Relaxed structures from a DFT study of interstitial H near the interface of SiO2 on 4H-SiC(1-100)

They can include metastable forms and reference structures, such as a clean host or a free molecule. Learned potentials proposed many of the starting structures, and made any amorphous part.

A periodic cell (C80H5O69Si112, charge -1), relaxed in r2SCAN:
266
Lattice="12.3112 0 0 0 10.0772 0 -0.1149 0.7693 25.09" pbc="T T T"
Si 7.634 5.166 0.199
Si 4.54 5.272 0.18
C 7.773 7.071 0.211
C 1.502 7.179 0.243
C 4.617 7.186 0.163
H 3.048 10.026 0.178
Si 1.492 5.29 0.323
Si 10.763 5.14 0.356
C 10.754 7.032 0.376
Si 6.108 2.69 1.143
Si 3.04 2.781 1.135
C 9.166 4.54 1.137
C 6.086 4.574 1.064
Si 3.068 7.76 1.133
Si 6.175 7.77 1.058
Si -0.003 2.649 1.164
Si 9.197 2.696 1.231
C 0.001 4.534 1.184
C 3.047 4.674 1.196
Si 9.226 7.758 1.202
Si 12.294 7.758 1.186
C 3.056 9.629 1.202
C 12.247 9.637 1.196
C 6.179 9.653 1.164
C 9.205 9.653 1.183
Si 1.511 0.193 2.046
Si 4.606 0.202 2.027
C 1.54 2.085 2.04
C 4.565 2.1 2.013
Si 7.677 0.188 2.093
Si 10.736 0.185 2.099
C 7.646 2.085 2.072
C 10.756 2.08 2.077
Si 6.122 5.216 2.882
Si 9.194 5.212 2.922
C -0.013 7.102 2.948
C 3.066 7.138 2.924
C 6.161 7.116 2.859
Si 12.295 5.2 2.956
Si 3.058 5.25 2.956
C 9.22 7.108 2.953
Si 1.525 2.706 3.823
Si 4.584 2.71 3.805
Si 7.664 2.706 3.833
Si 10.754 2.703 3.84
C 1.524 4.596 3.848
C 4.598 4.6 3.813
C 7.657 4.594 3.807
C 10.739 4.591 3.823
Si 1.526 7.747 3.83
Si 7.677 7.735 3.817
Si 10.76 7.732 3.842
Si 4.616 7.752 3.789
C 1.512 9.635 3.826
C 4.608 9.641 3.808
C 7.68 9.624 3.85
C 10.748 9.621 3.857
Si -0.019 0.184 4.728
Si 3.06 0.184 4.704
Si 6.136 0.187 4.713
Si 9.215 0.182 4.739
C -0.018 2.082 4.715
C 3.057 2.08 4.704
C 6.125 2.081 4.697
C 9.211 2.08 4.721
Si 1.518 5.226 5.623
Si 4.601 5.227 5.59
Si 7.67 5.226 5.592
Si 10.747 5.225 5.604
C 1.523 7.121 5.613
C 4.61 7.124 5.576
C 7.679 7.119 5.593
C 10.757 7.116 5.614
Si -0.025 2.707 6.49
Si 3.055 2.706 6.478
Si 6.136 2.705 6.467
Si 9.218 2.706 6.498
C 3.066 4.596 6.497
C 6.132 4.593 6.471
C 9.213 4.596 6.487
C 12.279 4.597 6.501
Si -0.02 7.742 6.511
Si 3.07 7.742 6.489
Si 6.145 7.746 6.48
Si 9.218 7.744 6.498
C -0.021 9.631 6.501
C 3.058 9.632 6.482
C 6.142 9.633 6.484
C 9.222 9.632 6.507
C 4.6 2.079 7.333
C 1.508 2.08 7.359
C 7.674 2.082 7.361
C 10.759 2.088 7.399
Si 1.517 10.263 7.381
Si 4.6 10.261 7.362
Si 7.681 10.265 7.38
Si 10.76 10.267 7.403
Si 6.134 5.226 8.244
C 6.156 7.118 8.248
Si -0.038 5.226 8.289
Si 3.068 5.223 8.287
Si 9.217 5.229 8.273
C -0.027 7.12 8.293
C 3.074 7.119 8.273
C 9.221 7.123 8.272
Si 1.498 2.699 9.132
Si 4.606 2.706 9.091
Si 7.674 2.71 9.135
C 1.506 4.589 9.144
C 7.665 4.598 9.109
C 4.608 9.618 9.127
C 7.689 9.636 9.149
Si 10.761 2.715 9.193
C 4.622 4.596 9.173
C 10.736 4.606 9.21
Si 1.526 7.744 9.164
Si 4.634 7.733 9.151
Si 7.686 7.75 9.162
Si 10.741 7.749 9.195
C 1.512 9.63 9.158
C 10.764 9.638 9.179
C 3.064 2.048 9.914
C 6.121 2.075 9.973
C 9.206 2.083 10.029
Si 3.07 10.228 10.017
Si 6.139 10.267 10.007
C -0.005 2.095 10.102
Si -0.014 10.27 10.092
Si 9.225 10.277 10.056
Si 1.499 5.236 10.916
Si 7.657 5.237 10.865
C 1.533 7.128 10.936
C 4.677 7.116 10.933
C 7.692 7.136 10.942
Si 4.663 5.222 10.996
Si 10.736 5.259 11.025
C 10.722 7.153 10.998
Si 3.047 2.705 11.613
Si 6.077 2.684 11.735
C 3.05 4.591 11.744
Si 9.223 2.692 11.81
C 9.134 4.567 11.784
Si 3.122 7.696 11.787
Si -0.019 7.757 11.831
Si 6.186 7.801 11.843
C 3.082 9.569 11.797
C 6.148 9.675 11.77
C 9.227 9.698 11.84
Si -0.007 2.765 11.921
C 6.219 4.557 11.885
C -0.019 4.651 11.891
Si 9.188 7.821 11.887
C -0.013 9.625 11.885
C 1.616 2.057 12.633
C 4.522 2.086 12.593
C 7.615 2.119 12.646
C 10.749 2.098 12.713
Si 1.572 10.231 12.688
Si 4.599 10.275 12.659
Si 7.658 10.328 12.688
Si 10.767 10.306 12.794
O 8.711 4.954 13.149
O 3.311 6.923 13.236
O -0.058 7.086 13.318
Si 2.999 5.332 13.461
O 6.394 7.481 13.466
O 8.981 7.564 13.513
Si 7.185 4.457 13.574
Si 0.07 5.467 13.611
H 10.702 2.505 13.736
O 2.119 2.532 13.931
O 7.321 2.835 13.9
Si 3.76 2.762 14.129
H 4.634 9.811 14.06
O 1.572 5.248 14.18
O 7.609 9.709 14.197
O 1.731 9.754 14.22
O 4.023 4.386 14.317
Si 7.665 8.077 14.355
O 10.791 9.847 14.354
O 11.346 4.883 14.647
O 6.756 5.123 14.953
O 4.168 2.022 15.476
O 2.692 7.756 15.742
Si 1.722 9.058 15.678
O 7.644 7.792 15.942
Si 11.141 9.513 15.912
O 0.198 8.651 15.989
O 4.908 6.347 16.291
Si 11.275 4.988 16.354
Si 6.023 5.173 16.401
H 11.409 6.465 16.395
O 11.134 3.273 16.457
O 9.906 8.77 16.603
O 11.428 0.75 16.766
Si 3.91 7.495 16.785
O 2.301 10.133 16.754
Si 4.199 2.786 16.909
O 5.494 3.722 16.873
O 9.646 5.098 16.865
O 4.606 8.971 17.047
O 2.966 3.792 17.116
O 0.484 4.922 17.239
Si 8.508 8.322 17.258
Si 11.678 2.172 17.445
O 7.071 5.486 17.55
Si 3.618 10.12 17.706
O 0.939 2.384 17.817
O 4.252 1.519 17.925
Si 1.533 3.899 17.869
Si 8.618 5.481 17.996
O 7.725 9.579 17.995
O 3.254 7.067 18.209
O 8.764 7.107 18.328
O 10.973 2.2 18.915
O 8.731 4.356 19.197
O 3.228 9.561 19.179
O 1.898 4.286 19.415
Si 3.347 7.981 19.543
Si 7.997 10.168 19.513
O 9.574 9.766 19.617
O 7.852 1.742 19.824
O 4.817 7.722 20.156
Si 8.513 3.219 20.342
O 11.706 8.158 20.353
Si 11.255 2.18 20.498
O 2.098 7.607 20.474
O 7.01 9.276 20.508
Si 10.676 9.375 20.727
Si 1.22 4.314 20.866
O 11.523 0.654 21.015
O 0.177 3.087 21.017
O 9.878 2.782 21.11
O 0.415 5.724 21.061
Si 0.622 7.331 21.06
Si 6.108 8.023 21.073
O 6.933 6.634 21.255
O 7.76 4.122 21.517
O 9.694 8.965 21.945
O 2.432 4.109 21.97
Si 7.799 5.611 22.179
O 9.236 6.405 22.371
O 5.488 8.3 22.541
O 0.631 7.88 22.576
Si 9.382 7.881 23.064
O 2.943 8.962 23.125
Si 2.745 4.493 23.499
Si 1.41 8.78 23.642
Si 4.482 8.913 23.615
O 7.306 5.465 23.736
O 0.775 10.296 23.688
O 4.981 10.478 23.738
O 4.098 5.407 23.766
O 7.656 0.898 23.865
O 10.504 0.867 23.895
O 1.464 5.412 23.921
O 8.009 8.243 23.91
H 10.708 5.485 24.039
O 10.659 8.117 24.049
Si 11.994 1.034 24.565
Si 6.18 1.111 24.557
Si 9.08 1.204 24.602
O 2.868 3.251 24.583
O -0.081 2.653 24.774
O 5.964 2.721 24.754
O 9.091 2.826 24.82

A periodic cell (C80H5O69Si112, charge -1), relaxed in r2SCAN:
266
Lattice="12.3112 0 0 0 10.0772 0 -0.1149 0.7693 25.09" pbc="T T T"
C 4.618 7.192 0.129
Si 7.63 5.173 0.188
Si 4.536 5.278 0.159
C 7.76 7.075 0.223
C 1.483 7.177 0.176
H 3.033 10.035 0.16
Si 10.758 5.151 0.33
Si 1.486 5.292 0.284
C 10.744 7.047 0.354
Si 6.161 7.774 1.048
Si 6.103 2.696 1.137
Si 12.304 2.656 1.148
Si 3.037 2.786 1.115
C 9.163 4.548 1.127
C 6.082 4.578 1.054
Si 3.048 7.763 1.076
Si 12.296 7.76 1.149
Si 9.193 2.705 1.226
C -0.005 4.541 1.165
C 3.041 4.68 1.177
Si 9.22 7.763 1.195
C 3.047 9.633 1.183
C 12.243 9.64 1.183
C 6.174 9.659 1.158
C 9.199 9.659 1.178
Si 1.504 0.196 2.027
Si 4.595 0.204 2.01
C 1.536 2.091 2.028
C 4.558 2.104 2.006
Si 7.671 0.193 2.085
Si 10.735 0.188 2.085
C 7.641 2.09 2.07
C 10.752 2.084 2.07
Si 6.114 5.22 2.869
Si 9.188 5.216 2.909
Si 12.289 5.205 2.933
Si 3.049 5.256 2.933
C 3.054 7.144 2.892
C 6.149 7.12 2.853
C 9.214 7.112 2.949
C 12.292 7.106 2.926
Si 1.518 2.709 3.808
Si 4.574 2.712 3.793
Si 7.656 2.709 3.826
Si 10.748 2.706 3.829
C 1.516 4.599 3.836
C 4.588 4.603 3.803
C 7.65 4.598 3.8
C 10.734 4.594 3.813
Si 1.518 7.749 3.806
Si 7.667 7.738 3.805
Si 10.757 7.734 3.826
Si 4.6 7.754 3.768
C 1.504 9.638 3.815
C 4.597 9.643 3.799
C 7.672 9.626 3.845
C 10.742 9.624 3.849
Si 3.05 0.185 4.691
Si 6.126 0.188 4.702
Si 9.209 0.183 4.728
Si 12.286 0.186 4.715
C 3.047 2.082 4.699
C 6.115 2.083 4.691
C 9.205 2.082 4.717
C 12.287 2.084 4.71
Si 1.507 5.227 5.608
Si 4.588 5.228 5.577
Si 7.66 5.227 5.581
Si 10.74 5.226 5.591
C 1.513 7.122 5.599
C 4.596 7.126 5.565
C 7.669 7.12 5.588
C 10.75 7.117 5.605
Si 3.043 2.706 6.469
Si 6.124 2.705 6.458
Si 9.21 2.706 6.489
Si 12.278 2.707 6.482
C 3.052 4.596 6.494
C 6.12 4.593 6.464
C 9.206 4.596 6.482
C 12.27 4.597 6.497
Si -0.029 7.742 6.497
Si 3.058 7.742 6.476
Si 6.132 7.745 6.468
Si 9.209 7.744 6.486
C -0.029 9.631 6.496
C 3.047 9.632 6.477
C 6.13 9.633 6.479
C 9.214 9.632 6.503
C 4.588 2.078 7.33
C 1.498 2.08 7.362
C 7.664 2.08 7.355
C 10.751 2.088 7.398
Si 1.507 10.262 7.375
Si 4.588 10.259 7.353
Si 7.671 10.263 7.369
Si 10.752 10.266 7.395
Si 6.12 5.223 8.233
C 6.141 7.116 8.242
Si 3.052 5.222 8.281
Si 9.208 5.227 8.263
Si 12.262 5.225 8.282
C -0.038 7.118 8.288
C 3.059 7.117 8.268
C 9.21 7.121 8.267
Si 1.487 2.696 9.133
Si 4.591 2.703 9.084
Si 7.662 2.706 9.124
C 7.654 4.594 9.1
Si 4.619 7.73 9.143
C 4.593 9.615 9.123
C 7.678 9.632 9.144
Si 10.752 2.712 9.189
C 1.488 4.587 9.154
C 4.606 4.592 9.169
C 10.727 4.604 9.214
Si 1.512 7.741 9.157
Si 7.673 7.747 9.152
Si 10.73 7.747 9.187
C 1.501 9.628 9.158
C 10.757 9.636 9.178
C 3.051 2.045 9.922
C 6.107 2.069 9.963
C 9.195 2.078 10.024
Si 3.058 10.224 10.016
Si 6.126 10.262 9.996
Si 9.215 10.271 10.049
C -0.016 2.095 10.115
Si -0.023 10.268 10.092
Si 7.643 5.232 10.85
Si 1.481 5.231 10.925
C 1.516 7.123 10.937
C 4.661 7.11 10.931
C 7.677 7.131 10.939
Si 4.644 5.216 10.986
Si 10.717 5.255 11.025
C 10.708 7.148 10.999
Si 3.034 2.693 11.624
Si 6.064 2.673 11.719
Si 9.208 2.684 11.797
C 3.031 4.583 11.751
C 9.118 4.56 11.78
Si 3.108 7.693 11.784
Si -0.033 7.759 11.819
Si 6.17 7.798 11.835
C 3.072 9.564 11.802
C 6.135 9.672 11.762
C 9.218 9.691 11.838
Si -0.016 2.749 11.936
C 6.204 4.547 11.863
C -0.048 4.645 11.935
Si 9.17 7.814 11.884
C -0.02 9.622 11.892
C 4.514 2.084 12.601
C 7.602 2.112 12.63
C 1.61 2.039 12.663
C 10.731 2.084 12.72
Si 1.567 10.208 12.714
Si 4.591 10.271 12.66
Si 7.646 10.325 12.672
Si 10.757 10.288 12.798
O 8.693 4.941 13.152
O 3.282 6.921 13.238
O 12.234 7.096 13.319
Si 7.15 4.443 13.536
Si 2.99 5.328 13.463
O 6.375 7.492 13.464
O 8.96 7.564 13.517
Si 0.075 5.499 13.63
H 10.661 2.474 13.746
O 7.309 2.827 13.885
O 2.122 2.516 13.961
Si 3.767 2.763 14.144
H 4.63 9.809 14.063
O 1.561 5.239 14.198
O 1.729 9.686 14.239
O 7.6 9.723 14.188
O 4.006 4.392 14.329
Si 7.641 8.094 14.351
O 10.805 9.825 14.364
O 11.378 5.075 14.812
O 6.642 5.102 14.881
O 4.208 2.057 15.499
Si 1.737 8.969 15.698
O 2.749 7.695 15.783
O 7.618 7.835 15.943
Si 11.163 9.419 15.904
O 0.199 8.514 15.957
Si 11.324 4.696 16.393
Si 6.093 5.14 16.407
O 5.047 6.377 16.446
O 10.977 3.116 16.497
O 9.915 8.699 16.596
O 11.491 0.637 16.786
O 2.25 10.067 16.784
Si 4.188 2.801 16.945
Si 3.956 7.481 16.874
O 5.484 3.75 16.979
O 2.951 3.834 17.083
O 0.451 4.925 17.134
O 10.111 5.501 17.078
O 4.588 8.99 17.097
O 7.41 5.275 17.284
Si 8.472 8.39 17.257
Si 11.681 2.042 17.49
O 0.927 2.42 17.684
Si 1.532 3.919 17.845
Si 3.554 10.091 17.771
O 4.141 1.527 17.952
Si 8.793 5.573 18.02
O 7.757 9.688 17.968
O 3.268 7.036 18.266
O 8.64 7.178 18.349
O 11.046 2.141 18.959
O 8.911 4.417 19.162
O 3.167 9.505 19.227
H 0.79 7.283 19.264
O 1.827 4.285 19.378
Si 8.015 10.277 19.505
Si 3.419 7.924 19.636
O 9.572 9.869 19.641
O 7.88 1.865 19.768
O 5.006 7.791 19.967
Si 8.574 3.3 20.323
O 11.487 8.138 20.507
O 7.026 9.413 20.498
Si 11.287 2.172 20.569
Si 0.706 7.329 20.763
O 2.461 7.456 20.806
Si 10.597 9.404 20.817
Si 1.224 4.338 20.889
O 0.228 3.06 21.036
Si 6.162 8.113 21.025
O 11.483 0.668 21.119
O 9.913 2.843 21.109
O 0.442 5.709 21.126
O 7.009 6.742 21.246
O 7.795 4.228 21.443
O 2.479 4.081 21.941
O 9.509 9.11 21.998
Si 7.833 5.692 22.17
O 9.267 6.466 22.391
O 0.675 7.947 22.378
O 5.442 8.344 22.453
Si 9.356 7.951 23.07
O 2.94 9.057 23.151
Si 2.76 4.485 23.471
Si 1.379 8.773 23.516
Si 4.475 8.938 23.576
O 7.316 5.49 23.714
O 0.756 10.301 23.665
O 5.004 10.492 23.721
O 4.11 5.4 23.753
O 7.658 0.914 23.859
O 10.498 0.893 23.895
O 1.47 5.383 23.901
O 7.977 8.259 23.933
H 10.702 5.49 24.016
O 10.652 8.169 24.034
Si 11.997 1.039 24.545
Si 6.185 1.121 24.55
Si 9.078 1.217 24.597
O 2.882 3.248 24.57
O -0.081 2.66 24.765
O 5.968 2.731 24.75
O 9.081 2.84 24.816

A periodic cell (C80H5O69Si112, net moment 1 μB), relaxed in r2SCAN:
266
Lattice="12.3112 0 0 0 10.0772 0 -0.1149 0.7693 25.09" pbc="T T T"
C 4.599 7.19 0.148
Si 7.63 5.147 0.172
Si 4.529 5.276 0.166
C 7.75 7.059 0.195
C 1.486 7.183 0.22
H 3.035 10.035 0.162
Si 10.749 5.145 0.341
Si 1.48 5.293 0.304
C 10.735 7.037 0.356
C 6.076 4.575 1.042
Si 6.158 7.769 1.047
Si 6.094 2.691 1.127
Si 3.028 2.785 1.125
C 9.157 4.543 1.127
Si 3.052 7.767 1.117
C 6.167 9.654 1.148
Si 9.187 2.7 1.219
Si 12.296 2.655 1.151
C 12.301 4.541 1.166
C 3.035 4.679 1.179
Si 9.208 7.758 1.186
Si 12.277 7.764 1.166
C 3.042 9.636 1.186
C 12.235 9.643 1.18
C 9.192 9.655 1.166
Si 1.499 0.201 2.032
Si 4.593 0.208 2.012
C 1.527 2.094 2.028
C 4.553 2.106 2.002
Si 7.664 0.194 2.077
Si 10.723 0.191 2.084
C 7.633 2.09 2.059
C 10.745 2.086 2.066
C 6.146 7.123 2.847
Si 6.111 5.224 2.867
Si 9.181 5.22 2.91
Si 12.283 5.21 2.941
Si 3.045 5.26 2.941
C 3.051 7.148 2.908
C 9.206 7.117 2.94
C 12.284 7.112 2.929
Si 1.512 2.718 3.812
Si 4.571 2.721 3.793
Si 7.651 2.716 3.821
Si 10.742 2.714 3.828
C 1.511 4.608 3.836
C 4.585 4.611 3.8
C 7.644 4.604 3.796
C 10.729 4.602 3.812
Si 7.662 7.746 3.802
Si 10.747 7.743 3.825
Si 1.511 7.759 3.813
Si 4.601 7.763 3.774
C 1.499 9.647 3.812
C 7.668 9.635 3.836
C 10.736 9.632 3.843
C 4.594 9.651 3.795
Si 3.047 0.198 4.689
Si 6.123 0.2 4.698
Si 9.203 0.195 4.724
Si 12.28 0.198 4.713
C 3.044 2.095 4.696
C 6.112 2.094 4.687
C 9.2 2.093 4.712
C 12.281 2.096 4.707
Si 1.505 5.243 5.611
Si 4.588 5.243 5.578
Si 7.658 5.242 5.58
Si 10.736 5.241 5.592
C 1.509 7.137 5.598
C 4.595 7.14 5.563
C 7.666 7.134 5.581
C 10.746 7.132 5.6
Si 3.041 2.724 6.469
Si 6.122 2.723 6.456
Si 9.207 2.725 6.487
Si 12.276 2.726 6.481
C 3.051 4.615 6.493
C 6.119 4.611 6.463
C 9.202 4.614 6.481
C 12.268 4.615 6.495
Si 3.056 7.761 6.472
Si 6.131 7.764 6.463
Si 9.207 7.762 6.481
Si 12.279 7.761 6.494
C -0.031 9.649 6.489
C 3.045 9.65 6.47
C 6.129 9.652 6.472
C 9.212 9.651 6.495
C 4.587 2.1 7.328
Si 4.586 10.282 7.346
C 1.496 2.101 7.359
C 7.662 2.103 7.351
C 10.749 2.11 7.394
Si 1.506 10.283 7.368
Si 7.669 10.286 7.362
Si 10.751 10.288 7.387
Si 6.121 5.248 8.234
C 6.141 7.141 8.234
Si 3.053 5.247 8.282
Si 12.261 5.249 8.28
Si 9.206 5.252 8.264
C -0.038 7.142 8.281
C 3.058 7.141 8.261
C 9.211 7.146 8.26
Si 1.488 2.724 9.131
Si 4.592 2.732 9.083
Si 7.662 2.736 9.121
C 7.653 4.623 9.105
Si 1.512 7.768 9.148
Si 4.617 7.759 9.13
Si 7.673 7.775 9.138
C 4.593 9.644 9.114
C 1.503 9.655 9.149
C 7.678 9.662 9.134
Si 10.753 2.74 9.186
C 1.487 4.614 9.153
C 4.608 4.62 9.172
C 10.727 4.632 9.212
Si 10.731 7.775 9.176
C 10.759 9.664 9.167
C 3.052 2.076 9.923
C 6.11 2.106 9.965
C 9.196 2.109 10.018
Si 3.06 10.256 10.007
Si 6.126 10.297 9.984
Si 9.218 10.303 10.033
C -0.012 2.127 10.115
Si -0.019 10.298 10.078
Si 1.481 5.264 10.924
Si 7.643 5.268 10.858
C 4.656 7.143 10.915
C 1.516 7.155 10.929
C 7.678 7.166 10.92
Si 4.648 5.251 10.991
Si 10.719 5.287 11.023
C 10.713 7.18 10.987
Si 3.04 2.729 11.625
Si 6.071 2.721 11.723
C 6.135 9.707 11.746
Si 9.211 2.721 11.79
C 3.032 4.618 11.751
C 9.123 4.597 11.782
Si 3.107 7.73 11.769
Si -0.03 7.793 11.808
Si 6.164 7.833 11.8
C 3.076 9.601 11.793
C 9.224 9.726 11.819
Si -0.009 2.786 11.941
C 6.21 4.594 11.894
C -0.049 4.681 11.944
Si 9.172 7.851 11.855
C -0.012 9.657 11.872
C 4.524 2.125 12.601
C 7.608 2.155 12.628
Si 7.65 10.369 12.642
C 1.623 2.079 12.674
C 10.734 2.118 12.712
Si 1.572 10.25 12.695
Si 4.596 10.31 12.651
Si 10.768 10.324 12.768
O 8.72 4.962 13.165
O 3.274 6.96 13.222
O 12.234 7.136 13.314
O 6.355 7.504 13.423
Si 2.989 5.37 13.456
O 8.953 7.593 13.483
Si 7.183 4.479 13.584
Si 0.074 5.543 13.64
H 10.659 2.493 13.743
O 7.323 2.853 13.895
O 2.151 2.544 13.977
Si 3.796 2.821 14.143
H 4.634 9.847 14.054
O 7.596 9.758 14.15
O 1.562 5.275 14.205
O 1.724 9.734 14.225
O 4.024 4.455 14.323
Si 7.62 8.128 14.278
O 10.86 9.856 14.332
O 11.382 5.155 14.853
O 6.801 5.115 15.003
O 4.289 2.169 15.511
O 2.826 7.752 15.711
Si 1.772 8.996 15.66
O 7.545 7.882 15.861
O 0.243 8.496 15.939
Si 11.202 9.409 15.852
O 11.099 3.057 16.402
Si 11.347 4.659 16.395
Si 6.221 5.236 16.516
O 5.11 6.421 16.481
O 9.894 8.737 16.495
O 11.579 0.58 16.789
Si 4.007 7.537 16.819
O 2.3 10.085 16.758
Si 4.29 2.891 16.963
O 5.598 3.833 17.066
O 3.037 3.908 17.145
Si 8.418 8.457 17.141
O 4.647 9.031 17.097
O 0.468 4.919 17.159
O 10.097 5.309 17.191
Si 11.78 2.007 17.431
O 7.454 5.555 17.512
O 1.021 2.409 17.648
Si 3.614 10.157 17.726
Si 1.58 3.921 17.833
O 4.207 1.582 17.934
O 7.689 9.751 17.904
Si 8.855 5.201 18.243
O 3.217 7.111 18.175
O 11.132 2.114 18.899
O 8.697 3.727 18.915
O 3.219 9.582 19.198
O 1.795 4.284 19.393
O 9.132 6.249 19.45
H 10.009 6.638 19.536
Si 3.277 7.987 19.537
Si 7.942 10.051 19.508
O 9.533 9.641 19.564
O 7.765 1.541 20.013
O 4.704 7.638 20.196
Si 8.505 2.993 20.352
O 1.974 7.6 20.386
O 11.565 7.999 20.355
O 6.971 9.07 20.4
Si 11.312 2.064 20.503
Si 10.614 9.294 20.713
Si 1.195 4.27 20.891
O 11.556 10.595 20.948
O 0.201 2.999 21.046
O 9.908 2.612 21.077
O 0.37 5.666 21.091
Si 0.555 7.278 21.07
Si 6.033 7.904 21.071
O 6.812 6.501 21.278
O 7.863 4.098 21.4
O 9.622 8.995 21.945
O 2.434 4.1 21.952
Si 7.815 5.561 22.141
O 9.205 6.431 22.335
O 0.596 7.894 22.55
O 5.472 8.291 22.53
Si 9.331 7.891 23.059
O 2.926 8.948 23.092
Si 2.744 4.493 23.491
Si 1.394 8.784 23.623
Si 4.464 8.911 23.602
O 4.094 5.408 23.747
O 7.357 5.389 23.712
O 0.759 10.3 23.665
O 4.969 10.474 23.718
O 7.644 0.905 23.846
O 10.494 0.876 23.874
O 1.461 5.417 23.895
O 7.96 8.244 23.895
H 10.689 5.493 24.022
O 10.619 8.124 24.027
Si 6.165 1.11 24.541
Si 11.982 1.041 24.552
Si 9.069 1.209 24.587
O 2.857 3.252 24.571
O 5.946 2.719 24.739
O -0.09 2.66 24.759
O 9.082 2.83 24.807
